Relaxed structures from a DFT study of an N dangling bond (backed by two Si) near the interface of Si3N4 on the polar faces of GaN

They can include metastable forms and reference structures, such as a clean host or a free molecule. Learned potentials proposed many of the starting structures, and made any amorphous part.

A reaction's end (Ga75H22N146Si50, charge +1), relaxed in r2SCAN:
293
Lattice="11.4786 0 0 -0.4415 11.4701 0 -0.2932 -0.2245 23.9293" pbc="T T T"
H 7.247 10.298 0.022
N 10.169 1.221 0.437
N 0.044 6.615 0.552
N 9.194 4.399 0.68
N 1.693 0.419 0.824
N 6.999 1.957 0.786
N 3.845 2.704 0.838
N 0.771 3.551 0.838
N 6.139 4.971 0.765
N 2.175 8.847 0.835
N 10.542 9.623 0.795
N 4.315 11.087 0.788
N 3.065 5.768 0.854
N 8.312 7.346 0.927
N 5.272 8.071 0.893
N 7.426 10.396 1.01
Ga 8.739 2.494 1.259
Ga 9.237 10.964 1.332
Ga 0.414 1.664 1.366
Ga 5.7 3.161 1.415
Ga 10.959 4.857 1.429
Ga 4.757 6.254 1.419
Ga 1.798 7.02 1.38
Ga 10.142 7.827 1.366
Ga 0.85 10.173 1.393
Ga 6.543 0.27 1.46
Ga 3.374 0.893 1.461
Ga 2.594 4.08 1.47
Ga 7.852 5.551 1.466
Ga 3.926 9.33 1.499
Ga 7.004 8.607 1.562
N 0.363 1.732 3.335
N 8.803 2.499 3.267
N 10.974 4.824 3.342
N 10.113 7.838 3.317
N 9.226 10.933 3.301
N 6.54 0.192 3.405
N 3.477 0.941 3.404
N 5.661 3.253 3.368
N 2.577 3.997 3.407
N 7.881 5.542 3.381
N 4.82 6.31 3.384
N 1.7 7.082 3.355
N 3.916 9.359 3.413
N 0.821 10.117 3.36
N 7.009 8.606 3.462
Ga 1.687 0.443 3.997
Ga 10.098 1.232 3.997
Ga 7.019 1.991 3.968
Ga 3.907 2.728 4.032
Ga 0.811 3.501 4.003
Ga 9.217 4.261 3.988
Ga 6.107 5.023 4.024
Ga 3.032 5.8 3.992
Ga -0.044 6.594 4.023
Ga 8.356 7.328 4.023
Ga 2.128 8.857 4.026
Ga 10.537 9.641 3.982
Ga 7.461 10.421 4.013
Ga 5.235 8.077 4.061
Ga 4.349 11.152 4.06
N 7.013 1.984 5.933
N 9.22 4.27 5.935
N 10.534 9.644 5.938
N 1.692 0.453 5.963
N 10.098 1.221 5.957
N 3.907 2.739 5.979
N 0.815 3.505 5.955
N 6.12 5.029 5.962
N 3.027 5.801 5.951
N -0.061 6.578 5.965
N 8.348 7.34 5.959
N 5.232 8.092 5.992
N 2.135 8.872 5.971
N 7.459 10.41 5.96
N 4.348 11.156 6
Ga 6.565 0.205 6.601
Ga 3.451 0.962 6.625
Ga 0.385 1.728 6.628
Ga 8.769 2.489 6.59
Ga 5.678 3.24 6.595
Ga 2.582 4.019 6.603
Ga 10.985 4.784 6.594
Ga 7.889 5.549 6.567
Ga 4.789 6.296 6.603
Ga 1.717 7.082 6.597
Ga 10.108 7.874 6.604
Ga 7.009 8.621 6.579
Ga 3.9 9.367 6.614
Ga 0.814 10.148 6.625
Ga 9.221 10.908 6.612
N 8.764 2.495 8.541
N 5.671 3.236 8.545
N 10.997 4.789 8.545
N 7.885 5.564 8.502
N 4.793 6.288 8.548
N 1.721 7.087 8.537
N 7.001 8.626 8.521
N 6.552 0.193 8.562
N 3.45 0.967 8.579
N 0.394 1.726 8.6
N 2.581 4.017 8.56
N 10.113 7.903 8.552
N 3.896 9.356 8.552
N 0.822 10.149 8.596
N 9.219 10.909 8.571
Ga 9.209 4.3 9.129
Ga -0.05 6.6 9.139
Ga 8.338 7.354 9.122
Ga 5.239 8.082 9.14
Ga 10.091 1.227 9.197
Ga 6.998 1.978 9.189
Ga 3.902 2.75 9.216
Ga 0.837 3.513 9.243
Ga 6.133 5.017 9.156
Ga 3.018 5.8 9.198
Ga 2.139 8.858 9.222
Ga 7.448 10.396 9.186
Ga 4.322 11.141 9.174
Ga 1.713 0.444 9.286
Ga 10.55 9.679 9.281
N 8.348 7.379 11.038
N 10.069 1.244 11.137
N 9.2 4.341 11.054
N 6.145 4.987 11.107
N 3.009 5.803 11.145
N -0.056 6.636 11.06
N 5.249 8.049 11.078
N 4.28 11.095 11.112
N 6.997 1.96 11.159
N 3.9 2.759 11.174
N 0.831 3.529 11.241
N 2.149 8.833 11.18
N 7.434 10.394 11.154
N 1.726 0.433 11.276
N 10.559 9.744 11.316
Ga 10.963 4.869 11.649
Ga 6.482 0.153 11.709
Ga 8.777 2.564 11.697
Ga 7.873 5.624 11.711
Ga 4.8 6.253 11.701
Ga 10.095 7.9 11.728
Ga 7.001 8.589 11.702
Ga 3.935 9.284 11.746
Ga 5.674 3.222 11.771
Ga 1.679 7.051 11.813
Ga 3.502 0.968 11.858
Ga 0.354 1.715 11.856
Ga 2.606 4.054 11.919
Ga 9.131 11.001 11.86
Ga 0.931 10.106 11.999
H 0.205 1.527 13.395
N 6.098 -0.025 13.54
H 3.828 1.142 13.453
N 8.948 2.95 13.552
N 10.793 5.202 13.586
N 8.081 5.777 13.631
N 5.012 6.102 13.6
N 9.997 7.824 13.63
N 6.983 8.286 13.597
N 1.404 7.125 13.74
N 4.058 8.678 13.746
N 2.951 4.272 13.797
N 9.019 -0.005 13.934
N 5.578 3.137 13.861
H -0.013 4.539 13.998
N 1.572 9.814 13.955
H 6.55 3.379 14.09
Si 9.148 4.572 14.076
Si 8.4 7.419 14.14
H 4.265 9.619 14.119
Si 5.494 7.609 14.191
Si 4.559 4.647 14.348
Si -0.218 6.837 14.254
H 0.438 2.666 14.442
Si 5.571 1.317 14.543
Si 2.385 8.335 14.475
H 9.317 10.965 14.475
Si 6.952 11.171 14.612
Si 8.822 1.711 14.708
N 0.549 3.393 15.157
Si 0.897 10.598 15.239
N 7.238 1.369 15.267
Si 2.174 3.9 15.259
N 1.521 0.805 15.5
N 9.197 4.328 15.747
N 10.669 10.649 15.667
N 3.365 2.736 15.85
N 4.643 0.445 15.895
N 10.086 1.834 15.917
N 5.689 7.645 15.909
N 8.467 7.857 15.856
N 6.583 10.171 15.928
N -0.386 6.788 16.012
N 4.712 4.831 16.085
Si 10.606 3.459 16.168
N 2.798 8.044 16.175
Si -0.1 0.812 16.262
Si 3.021 1.172 16.274
H 9.033 5.12 16.351
N 1.957 5.25 16.393
Si 7.034 8.586 16.433
Si 9.804 7.572 16.881
Si 4.37 7.925 16.901
N 1.282 10.03 16.892
Si 5.257 10.861 16.904
H 6.408 2.042 17.048
Si 4.541 3.34 16.972
Si 0.507 5.748 17.139
Si 3.452 5.391 17.196
Si -0.367 10.204 17.275
N 4.243 9.574 17.542
N 11.069 4.214 17.608
Si 2.507 9.173 17.594
N 5.692 2.353 17.712
N 2.593 1.343 17.925
H 6.804 6.061 17.851
N 10.303 8.923 17.932
N -0.145 0.308 18.008
N 9.396 6.448 18.098
N 4.056 6.698 18.106
N 6.839 0.12 18.165
N 3.503 4.001 18.198
N 7.094 8.767 18.153
H 2.051 0.6 18.338
H 8.725 2.16 18.625
N 0.616 6.747 18.579
Si 7.926 5.992 18.8
Si 2.675 2.729 18.922
Si 7.346 10.364 18.866
Si 10.058 3.896 19.04
Si 5.906 1.274 19.143
N 9.622 2.22 19.101
N 8.354 4.43 19.336
Si 10.342 0.715 19.387
Si 10.581 6.502 19.358
N 2.063 8.866 19.357
N 8.964 10.691 19.487
Si 10.02 9.3 19.588
Si 6.511 8.126 19.717
Si 4.29 6.268 19.823
Si 1.62 7.248 19.929
N 4.976 -0.083 19.958
N 1.301 3.022 19.956
N 3.808 2.29 20.118
N 10.932 4.975 20.074
N 5.437 4.896 20.165
N 2.582 5.856 20.282
N 7.521 6.874 20.255
N 9.93 7.792 20.319
N 4.906 7.921 20.273
N 6.652 9.754 20.32
N 6.397 2.466 20.363
Si 7.118 4.027 20.437
N 2.137 0.28 20.504
Si 1.127 4.648 20.619
Si 1.793 10.037 20.646
Si 3.779 0.735 20.791
Si 4.895 3.362 20.753
Si 4.807 9.732 20.813
N -0.092 9.914 20.796
Si 1.144 1.602 21.041
H -0.374 10.919 21.027
N 10.999 0.925 21.103
H -0.092 7.92 21.313
N 0.694 7.327 21.537
Si 8.707 7.37 21.479
H -0.397 9.449 21.649
N 3.164 9.842 21.718
Si 7.28 10.11 21.917
N 8.37 0.298 22.132
N 7.373 4.295 22.171
N 0.787 4.803 22.33
N 8.273 8.783 22.298
N 4.521 3.626 22.411
N 9.564 6.026 22.357
N 5.554 10.147 22.409
H 7.568 0.836 22.486
N 4.077 0.923 22.466
Si 9.803 1.259 22.516
N 1.683 2.28 22.53
N 10.132 3.022 22.509
H 5.503 6.108 22.562
Si -0.144 6.202 22.68
Si 8.976 4.387 22.838
Si 5.793 4.711 22.95
Si 4.078 10.827 22.98
Si 3.438 2.393 23.051
Si 0.392 3.327 23.052
H 1.945 8.619 23.743
H 10.131 9.373 23.709
H 7.968 7.256 23.846
H 5.012 7.896 23.803

A reaction's end (Ga75H22N146Si50, charge +1), relaxed in r2SCAN:
293
Lattice="11.4786 0 0 -0.4415 11.4701 0 -0.2932 -0.2245 23.9293" pbc="T T T"
H 7.231 10.332 0.018
N 10.173 1.245 0.451
N 0.016 6.663 0.523
N 9.175 4.406 0.7
N 6.997 1.972 0.793
N 3.85 2.725 0.842
N 0.767 3.593 0.845
N 6.129 4.988 0.763
N 10.546 9.655 0.821
N 4.312 11.095 0.779
N 1.694 0.458 0.911
N 3.054 5.79 0.851
N 8.301 7.365 0.932
N 5.263 8.089 0.896
N 2.165 8.876 0.863
N 7.425 10.413 1.006
Ga 8.737 2.498 1.274
Ga 9.236 10.987 1.334
Ga 0.405 1.706 1.387
Ga 5.701 3.179 1.42
Ga 10.944 4.887 1.431
Ga 4.747 6.273 1.419
Ga 1.781 7.041 1.367
Ga 10.127 7.865 1.37
Ga 6.537 0.282 1.46
Ga 3.393 0.917 1.478
Ga 2.594 4.101 1.475
Ga 7.838 5.57 1.474
Ga 3.922 9.349 1.51
Ga 0.841 10.197 1.45
Ga 6.995 8.629 1.565
N 8.797 2.513 3.278
N 10.966 4.848 3.343
N 1.69 7.099 3.349
N 10.104 7.859 3.321
N 9.221 10.951 3.307
N 6.536 0.206 3.406
N 3.484 0.96 3.42
N 0.354 1.76 3.354
N 5.659 3.27 3.373
N 2.574 4.014 3.41
N 7.874 5.56 3.386
N 4.814 6.326 3.384
N 3.912 9.375 3.422
N 0.816 10.136 3.398
N 7.004 8.623 3.464
Ga 1.687 0.469 4.004
Ga 10.092 1.248 4.008
Ga 7.013 2.005 3.973
Ga 3.906 2.747 4.04
Ga 0.806 3.525 4.01
Ga 9.21 4.278 3.991
Ga 6.101 5.04 4.028
Ga 3.024 5.819 3.992
Ga -0.052 6.615 4.026
Ga 8.35 7.345 4.027
Ga 2.126 8.868 4.037
Ga 10.527 9.659 3.995
Ga 7.458 10.437 4.017
Ga 5.231 8.091 4.065
Ga 4.349 11.166 4.071
N 7.009 1.995 5.937
N 9.216 4.283 5.937
N 10.529 9.656 5.947
N 1.69 0.468 5.97
N 10.095 1.232 5.965
N 3.904 2.753 5.984
N 0.811 3.521 5.959
N 6.116 5.041 5.965
N 3.023 5.815 5.95
N -0.065 6.592 5.967
N 8.344 7.352 5.962
N 5.229 8.102 5.994
N 2.133 8.882 5.979
N 7.456 10.422 5.963
N 4.346 11.167 6.008
Ga 6.562 0.216 6.607
Ga 3.449 0.975 6.629
Ga 0.382 1.741 6.631
Ga 8.764 2.501 6.593
Ga 5.676 3.252 6.598
Ga 2.579 4.033 6.606
Ga 10.981 4.798 6.597
Ga 7.885 5.561 6.568
Ga 4.785 6.308 6.605
Ga 1.714 7.093 6.601
Ga 10.104 7.886 6.609
Ga 7.005 8.632 6.582
Ga 3.898 9.377 6.619
Ga 0.812 10.161 6.627
Ga 9.216 10.919 6.618
N 8.761 2.502 8.542
N 5.67 3.243 8.546
N 10.994 4.796 8.546
N 7.881 5.572 8.503
N 4.79 6.295 8.549
N 1.719 7.094 8.54
N 6.998 8.632 8.523
N 6.55 0.199 8.565
N 3.448 0.973 8.581
N 0.393 1.733 8.601
N 2.58 4.025 8.562
N 10.111 7.91 8.555
N 3.895 9.361 8.556
N 0.821 10.156 8.597
N 9.216 10.915 8.574
Ga 9.206 4.306 9.127
Ga -0.052 6.607 9.139
Ga 8.336 7.36 9.122
Ga 5.237 8.087 9.144
Ga 10.089 1.233 9.195
Ga 6.995 1.983 9.19
Ga 3.901 2.756 9.216
Ga 0.836 3.519 9.242
Ga 6.13 5.023 9.157
Ga 3.016 5.806 9.199
Ga 2.137 8.865 9.224
Ga 7.446 10.401 9.188
Ga 4.32 11.146 9.175
Ga 1.712 0.449 9.288
Ga 10.549 9.686 9.284
N 8.346 7.381 11.037
N 10.068 1.244 11.134
N 9.198 4.342 11.051
N 6.143 4.989 11.107
N 3.008 5.804 11.143
N -0.058 6.638 11.058
N 5.25 8.05 11.08
N 4.278 11.096 11.111
N 6.995 1.961 11.157
N 3.902 2.759 11.171
N 0.83 3.528 11.239
N 2.15 8.835 11.181
N 7.433 10.394 11.155
N 1.727 0.434 11.277
N 10.559 9.747 11.316
Ga 10.962 4.868 11.641
Ga 6.48 0.153 11.707
Ga 8.776 2.563 11.688
Ga 7.872 5.626 11.709
Ga 4.799 6.254 11.703
Ga 10.093 7.903 11.724
Ga 7.001 8.59 11.706
Ga 3.936 9.285 11.748
Ga 5.674 3.222 11.772
Ga 1.679 7.052 11.809
Ga 3.502 0.97 11.857
Ga 0.352 1.714 11.852
Ga 2.607 4.053 11.911
Ga 9.13 11.001 11.86
Ga 0.931 10.106 12.004
H 0.202 1.511 13.389
N 6.092 -0.038 13.535
H 3.837 1.142 13.454
N 8.948 2.941 13.542
N 10.79 5.194 13.574
N 8.08 5.773 13.629
N 5.011 6.098 13.601
N 9.997 7.821 13.624
N 6.988 8.281 13.601
N 1.404 7.118 13.735
N 4.063 8.674 13.744
N 2.96 4.252 13.785
N 9.019 -0.018 13.922
N 5.581 3.131 13.858
H -0.015 4.53 13.985
N 1.567 9.807 13.957
H 6.553 3.368 14.091
Si 9.146 4.564 14.064
Si 8.405 7.412 14.143
H 4.267 9.614 14.12
Si -0.22 6.829 14.238
Si 5.498 7.603 14.193
Si 4.563 4.638 14.344
H 0.437 2.641 14.419
Si 5.564 1.305 14.54
Si 2.388 8.328 14.469
H 9.311 10.951 14.469
Si 6.951 11.16 14.601
Si 8.817 1.698 14.693
N 0.547 3.375 15.128
Si 2.177 3.871 15.238
Si 0.883 10.578 15.247
N 7.235 1.359 15.255
N 1.505 0.786 15.507
N 9.194 4.308 15.732
N 10.657 10.609 15.692
N 3.363 2.718 15.849
N 4.647 0.436 15.901
N 10.079 1.807 15.9
N 5.704 7.633 15.911
N 8.479 7.84 15.864
N 6.596 10.165 15.921
N -0.398 6.757 15.99
Si 10.602 3.427 16.136
N 4.711 4.819 16.081
N 2.812 8.034 16.164
Si -0.119 0.779 16.276
Si 3.01 1.156 16.278
H 9.043 5.102 16.336
N 1.961 5.224 16.358
Si 7.047 8.583 16.43
Si 9.821 7.564 16.89
Si 4.383 7.916 16.897
N 1.285 10.012 16.889
Si 5.281 10.859 16.906
H 6.411 2.048 17.042
Si 4.535 3.331 16.974
Si 0.501 5.695 17.077
Si 3.446 5.383 17.183
Si -0.361 10.176 17.31
N 4.263 9.569 17.528
N 11.059 4.165 17.585
Si 2.53 9.172 17.57
N 5.695 2.349 17.711
N 2.583 1.341 17.928
H 6.806 6.082 17.898
N -0.149 0.296 18.002
N 10.326 8.868 17.975
N 9.419 6.441 18.119
N 4.044 6.689 18.101
N 7.109 8.774 18.142
N 6.877 0.121 18.167
N 3.493 4.005 18.199
H 2.032 0.605 18.345
H 8.775 2.04 18.535
N 0.618 6.66 18.511
Si 7.956 5.976 18.806
Si 2.684 2.722 18.931
Si 7.397 10.362 18.869
Si 10.049 3.803 19.019
Si 5.923 1.272 19.14
N 9.61 2.14 19.111
N 8.356 4.404 19.328
Si 10.629 6.35 19.323
N 2.105 8.845 19.299
Si 10.383 0.65 19.433
N 9.013 10.619 19.521
Si 6.56 8.148 19.708
Si 10.192 9.286 19.657
Si 4.287 6.299 19.823
Si 1.556 7.279 19.811
N 5 -0.075 19.95
N 1.339 3.034 19.985
N 3.848 2.291 20.095
N 10.915 4.857 20.068
N 5.443 4.921 20.168
N 7.687 6.97 20.219
N 2.532 5.953 20.34
N 4.962 7.908 20.265
N 6.673 9.767 20.317
N 6.407 2.463 20.366
Si 7.134 4.001 20.441
N 2.17 0.321 20.526
N 10.303 7.627 20.497
N 0.012 9.931 20.518
Si 1.123 4.659 20.627
Si 1.75 10.059 20.577
Si 4.905 3.377 20.746
Si 3.804 0.743 20.793
Si 4.822 9.74 20.799
H -0.357 10.731 21.047
N 11.007 0.945 21.14
Si 1.153 1.604 21.064
N 0.171 7.315 21.187
Si 8.761 7.361 21.527
N 3.178 9.847 21.659
Si 7.31 10.119 21.908
N 8.388 0.303 22.143
N 7.357 4.279 22.175
N 0.764 4.886 22.332
N 8.333 8.796 22.269
N 4.512 3.643 22.401
N 9.491 5.993 22.389
N 5.571 10.142 22.404
H 7.584 0.837 22.497
N 4.092 0.934 22.473
Si 9.827 1.267 22.518
N 1.683 2.323 22.548
N 10.134 3.045 22.529
H 5.514 6.122 22.56
Si -0.268 6.227 22.649
H 0.585 10.033 22.704
Si 8.944 4.355 22.865
Si 5.782 4.721 22.947
Si 4.083 10.823 22.962
Si 3.443 2.405 23.055
Si 0.393 3.381 23.058
H 0.77 10.655 23.091
H 10.216 9.42 23.728
H 5.002 7.921 23.806
H 1.924 8.699 23.773
H 7.951 7.262 23.85

A reaction's end (Ga75H22N146Si50, charge +1), relaxed in r2SCAN:
293
Lattice="11.4786 0 0 -0.4415 11.4701 0 -0.2932 -0.2245 23.9293" pbc="T T T"
H 7.252 10.293 0.023
N 10.164 1.224 0.445
N 0.034 6.619 0.572
N 9.185 4.4 0.69
N 1.689 0.426 0.831
N 6.995 1.96 0.787
N 3.842 2.71 0.839
N 0.764 3.559 0.84
N 6.135 4.976 0.767
N 2.172 8.851 0.845
N 10.542 9.627 0.79
N 4.303 11.086 0.78
N 3.059 5.772 0.856
N 8.307 7.35 0.939
N 5.266 8.074 0.898
N 7.421 10.397 1.012
Ga 8.736 2.49 1.264
Ga 9.235 10.966 1.329
Ga 0.408 1.669 1.368
Ga 5.696 3.164 1.416
Ga 10.95 4.855 1.442
Ga 4.752 6.258 1.422
Ga 1.797 7.024 1.39
Ga 10.133 7.839 1.374
Ga 0.846 10.181 1.398
Ga 6.533 0.27 1.452
Ga 3.372 0.897 1.461
Ga 2.589 4.083 1.472
Ga 7.846 5.555 1.472
Ga 3.924 9.336 1.507
Ga 6.998 8.61 1.571
N 0.359 1.737 3.339
N 8.798 2.501 3.272
N 10.109 7.844 3.323
N 9.223 10.935 3.301
N 6.535 0.194 3.401
N 3.475 0.945 3.406
N 5.657 3.256 3.37
N 2.573 4 3.409
N 10.969 4.827 3.351
N 7.877 5.546 3.386
N 4.816 6.313 3.386
N 1.696 7.086 3.361
N 3.913 9.362 3.42
N 0.818 10.121 3.365
N 7.004 8.61 3.469
Ga 1.685 0.448 3.999
Ga 10.095 1.234 3.999
Ga 7.014 1.992 3.968
Ga 3.904 2.731 4.033
Ga 0.808 3.503 4.008
Ga 9.211 4.263 3.994
Ga 6.103 5.026 4.027
Ga 3.028 5.802 3.996
Ga -0.049 6.598 4.028
Ga 8.352 7.332 4.028
Ga 2.125 8.861 4.031
Ga 10.534 9.646 3.987
Ga 7.457 10.425 4.014
Ga 5.231 8.079 4.066
Ga 4.347 11.157 4.062
N 7.01 1.986 5.934
N 9.217 4.273 5.939
N 10.532 9.647 5.942
N 1.69 0.457 5.966
N 10.096 1.223 5.959
N 3.904 2.742 5.981
N 0.812 3.508 5.959
N 6.117 5.032 5.965
N 3.024 5.804 5.954
N -0.064 6.581 5.969
N 8.346 7.343 5.964
N 5.229 8.094 5.996
N 2.132 8.875 5.976
N 7.456 10.414 5.962
N 4.345 11.16 6.003
Ga 6.562 0.208 6.604
Ga 3.448 0.965 6.627
Ga 0.382 1.73 6.631
Ga 8.765 2.491 6.592
Ga 5.676 3.243 6.597
Ga 2.579 4.022 6.606
Ga 10.982 4.787 6.597
Ga 7.886 5.552 6.57
Ga 4.787 6.299 6.606
Ga 1.715 7.085 6.6
Ga 10.105 7.877 6.607
Ga 7.006 8.624 6.582
Ga 3.897 9.371 6.617
Ga 0.812 10.151 6.628
Ga 9.218 10.911 6.615
N 8.762 2.498 8.543
N 5.67 3.238 8.547
N 10.995 4.791 8.548
N 7.883 5.567 8.505
N 1.719 7.09 8.54
N 6.999 8.628 8.523
N 6.55 0.196 8.563
N 3.448 0.969 8.581
N 0.392 1.729 8.602
N 2.58 4.02 8.563
N 4.791 6.29 8.55
N 10.112 7.906 8.555
N 3.895 9.358 8.555
N 0.82 10.152 8.599
N 9.218 10.911 8.573
Ga 9.207 4.302 9.131
Ga -0.052 6.603 9.141
Ga 8.337 7.356 9.123
Ga 5.237 8.084 9.142
Ga 10.089 1.229 9.199
Ga 6.996 1.98 9.191
Ga 3.9 2.753 9.218
Ga 0.836 3.516 9.245
Ga 6.131 5.019 9.158
Ga 3.016 5.802 9.2
Ga 2.137 8.861 9.224
Ga 7.447 10.398 9.187
Ga 4.32 11.143 9.175
Ga 1.711 0.446 9.289
Ga 10.548 9.682 9.284
N 8.348 7.381 11.039
N 10.068 1.247 11.14
N 9.2 4.343 11.056
N 6.144 4.989 11.108
N 3.007 5.805 11.146
N -0.057 6.638 11.062
N 5.249 8.05 11.079
N 4.279 11.097 11.113
N 6.996 1.962 11.159
N 3.899 2.761 11.175
N 0.829 3.531 11.243
N 2.148 8.835 11.182
N 7.434 10.396 11.155
N 1.725 0.436 11.28
N 10.558 9.747 11.319
Ga 6.481 0.155 11.709
Ga 8.776 2.566 11.698
Ga 10.962 4.87 11.65
Ga 7.872 5.626 11.712
Ga 4.799 6.255 11.701
Ga 10.095 7.902 11.729
Ga 7.001 8.591 11.701
Ga 3.935 9.286 11.746
Ga 5.673 3.223 11.772
Ga 1.679 7.053 11.814
Ga 3.501 0.97 11.859
Ga 0.353 1.718 11.858
Ga 2.605 4.056 11.92
Ga 9.13 11.003 11.862
Ga 0.931 10.108 12.003
H 0.205 1.533 13.397
N 6.097 -0.025 13.539
H 3.832 1.143 13.455
N 8.946 2.952 13.553
N 10.793 5.202 13.588
N 8.081 5.779 13.632
N 5.011 6.102 13.6
N 9.999 7.824 13.632
N 6.984 8.286 13.595
N 1.404 7.125 13.742
N 4.061 8.679 13.745
N 2.95 4.272 13.797
N 9.02 -0.003 13.933
N 5.577 3.138 13.859
H -0.013 4.538 14
N 1.571 9.815 13.958
H 6.548 3.379 14.09
Si 9.148 4.574 14.076
Si 8.4 7.42 14.139
H 4.268 9.62 14.119
Si 5.496 7.608 14.189
Si 4.559 4.646 14.347
Si -0.217 6.838 14.256
Si 5.568 1.317 14.542
H 0.435 2.666 14.451
Si 2.387 8.336 14.474
H 9.316 10.966 14.476
Si 6.953 11.174 14.609
Si 8.821 1.713 14.708
N 0.548 3.395 15.163
Si 0.893 10.598 15.243
N 7.236 1.37 15.264
Si 2.175 3.897 15.26
N 1.515 0.804 15.502
N 9.198 4.332 15.748
N 10.666 10.642 15.675
N 3.365 2.733 15.848
N 4.644 0.447 15.897
N 10.082 1.837 15.917
N 5.697 7.641 15.905
N 8.468 7.858 15.854
N 6.588 10.173 15.923
N -0.386 6.79 16.018
N 4.714 4.827 16.083
Si 10.604 3.46 16.172
N 2.805 8.038 16.17
Si -0.109 0.808 16.27
Si 3.017 1.171 16.274
H 9.035 5.13 16.345
N 1.959 5.251 16.394
Si 7.036 8.59 16.43
Si 9.804 7.59 16.881
Si 4.379 7.921 16.896
N 1.286 10.026 16.893
Si 5.266 10.864 16.903
H 6.414 2.045 17.049
Si 4.54 3.334 16.972
Si 0.511 5.748 17.134
Si 3.456 5.386 17.195
Si -0.362 10.202 17.287
N 4.253 9.572 17.529
N 11.064 4.218 17.616
Si 2.52 9.169 17.58
N 5.696 2.353 17.713
H 6.801 6.039 17.835
N 2.588 1.345 17.924
N 10.301 8.916 17.941
N -0.15 0.312 18.004
N 9.383 6.468 18.106
N 4.064 6.691 18.101
N 7.094 8.768 18.147
N 6.85 0.12 18.165
N 3.502 3.998 18.197
H 2.033 0.609 18.332
H 8.755 2.13 18.621
N 0.61 6.749 18.59
Si 7.917 5.975 18.788
Si 2.677 2.724 18.928
Si 7.361 10.365 18.871
Si 5.91 1.271 19.142
N 9.638 2.2 19.123
Si 10.068 3.87 19.054
N 8.365 4.425 19.34
Si 10.578 6.453 19.322
N 2.118 8.848 19.327
Si 10.368 0.69 19.421
N 8.972 10.676 19.503
Si 10.114 9.349 19.605
Si 6.505 8.137 19.706
Si 4.296 6.264 19.817
N 4.974 -0.076 19.949
Si 1.642 7.266 19.915
N 1.302 3.021 19.963
N 3.821 2.297 20.113
N 10.938 4.97 20.083
N 5.446 4.898 20.163
N 7.537 6.888 20.226
N 2.57 5.853 20.272
N 4.908 7.911 20.27
N 6.643 9.757 20.314
N 6.405 2.462 20.366
Si 7.128 4.015 20.441
N 9.97 7.764 20.369
N 2.145 0.32 20.5
Si 1.141 4.636 20.624
N -0.024 9.877 20.586
Si 1.732 10.074 20.56
Si 3.781 0.742 20.793
Si 4.903 3.364 20.753
Si 4.778 9.732 20.801
H 10.784 7.842 21.022
N 10.992 0.923 21.134
Si 1.132 1.592 21.056
H -0.381 10.696 21.103
Si 8.639 7.331 21.511
N 0.729 7.361 21.638
N 3.128 9.859 21.672
H 0.621 8.333 21.917
Si 7.251 10.095 21.919
N 8.363 0.273 22.152
N 7.371 4.298 22.173
N 0.766 4.815 22.325
N 8.211 8.74 22.309
N 4.52 3.632 22.409
N 9.551 6.021 22.369
N 5.524 10.133 22.401
H 7.569 0.81 22.526
N 4.079 0.93 22.469
Si 9.804 1.245 22.515
N 1.679 2.294 22.536
N 10.122 3.022 22.519
H 5.505 6.113 22.562
Si -0.156 6.21 22.72
Si 8.969 4.375 22.851
Si 5.788 4.715 22.952
Si 4.048 10.82 22.965
Si 3.434 2.398 23.051
Si 0.381 3.334 23.053
H 10.173 9.391 23.699
H 5.009 7.907 23.808
H 1.967 8.629 23.756
H 7.957 7.275 23.859
